Relaxed structures: Na3LuBr6

In Na3LuBr6, every Na atom was replaced by Li, K or Ag. Each began in the structure of Na3LuBr6, and the atoms and the lattice relaxed within its symmetry.

Na3LuBr6 (R3), relaxed in r2SCAN (our DFT code):
{"group": "R3", "cell": {"a": 7.291, "c": 19.713}, "sites": [["Br", "9b", 0.0038, 0.3673, 0.4321], ["Br", "9b", 0.0379, 0.6732, 0.27], ["Lu", "3a", 0, 0, 0.6895], ["Na", "3a", 0, 0, 0.0026], ["Na", "3a", 0, 0, 0.1974], ["Na", "3a", 0, 0, 0.4948]]}

Na3LuBr6 (R3), relaxed in PBEsol+D3 (SIESTA):
{"group": "R3", "cell": {"a": 7.248, "c": 18.927}, "sites": [["Br", "9b", 0.002, 0.7035, 0.3984], ["Br", "9b", 0.0417, 0.3365, 0.8979], ["Lu", "3a", 0, 0, 0.3099], ["Na", "3a", 0, 0, 0.5154], ["Na", "3a", 0, 0, 0.7957], ["Na", "3a", 0, 0, 0.9995]]}

Li3LuBr6 (R3), relaxed in PBEsol (our DFT code):
{"group": "R3", "cell": {"a": 6.759, "c": 18.686}, "sites": [["Br", "9b", 0.0023, 0.3176, 0.9002], ["Br", "9b", 0.0188, 0.6717, 0.068], ["Li", "3a", 0, 0, 0.4975], ["Li", "3a", 0, 0, 0.8034], ["Li", "3a", 0, 0, 0.9937], ["Lu", "3a", 0, 0, 0.3103]]}

Li3LuBr6 (R3), relaxed in PBEsol+D3 (SIESTA):
{"group": "R3", "cell": {"a": 6.69, "c": 18.574}, "sites": [["Br", "9b", 0.0008, 0.3185, 0.0998], ["Br", "9b", 0.0076, 0.6831, 0.5983], ["Li", "3a", 0, 0, 0.0077], ["Li", "3a", 0, 0, 0.1966], ["Li", "3a", 0, 0, 0.5025], ["Lu", "3a", 0, 0, 0.6894]]}

K3LuBr6 (R3), relaxed in PBEsol (our DFT code):
{"group": "R3", "cell": {"a": 7.915, "c": 20.186}, "sites": [["Br", "9b", 0.0285, 0.7414, 0.3906], ["Br", "9b", 0.0733, 0.3558, 0.9008], ["K", "3a", 0, 0, 0.0088], ["K", "3a", 0, 0, 0.5177], ["K", "3a", 0, 0, 0.8004], ["Lu", "3a", 0, 0, 0.308]]}

Ag3LuBr6 (R3), relaxed in PBEsol (our DFT code):
{"group": "R3", "cell": {"a": 6.994, "c": 19.017}, "sites": [["Ag", "3a", 0, 0, 0.0061], ["Ag", "3a", 0, 0, 0.1953], ["Ag", "3a", 0, 0, 0.4991], ["Br", "9b", 0.0186, 0.3346, 0.7671], ["Br", "9b", 0.021, 0.6674, 0.2671], ["Lu", "3a", 0, 0, 0.6876]]}

Ag3LuBr6 (R3), relaxed in PBEsol+D3 (SIESTA):
{"group": "R3", "cell": {"a": 6.994, "c": 18.681}, "sites": [["Ag", "3a", 0, 0, 0.5123], ["Ag", "3a", 0, 0, 0.7931], ["Ag", "3a", 0, 0, 0.991], ["Br", "9b", 0.0269, 0.3346, 0.8978], ["Br", "9b", 0.0284, 0.6779, 0.0686], ["Lu", "3a", 0, 0, 0.3135]]}

Ag3LuBr6 (R3), held on the lattice of Na3LuBr6, relaxed in r2SCAN (our DFT code):
{"group": "R3", "cell": {"a": 7.291, "c": 19.714}, "sites": [["Ag", "3a", 0, 0, 0.5704], ["Ag", "3a", 0, 0, 0.7205], ["Ag", "3a", 0, 0, 0.989], ["Br", "9b", 0.0341, 0.3439, 0.9037], ["Br", "9b", 0.0365, 0.6832, 0.0671], ["Lu", "3a", 0, 0, 0.3169]]}

Ag3LuBr6 (R3), held on the lattice of Na3LuBr6, relaxed in PBEsol (our DFT code):
{"group": "R3", "cell": {"a": 7.283, "c": 19.498}, "sites": [["Ag", "3a", 0, 0, 0.0124], ["Ag", "3a", 0, 0, 0.2784], ["Ag", "3a", 0, 0, 0.4256], ["Br", "9b", 0.0092, 0.3625, 0.4287], ["Br", "9b", 0.0151, 0.6984, 0.6016], ["Lu", "3a", 0, 0, 0.6833]]}
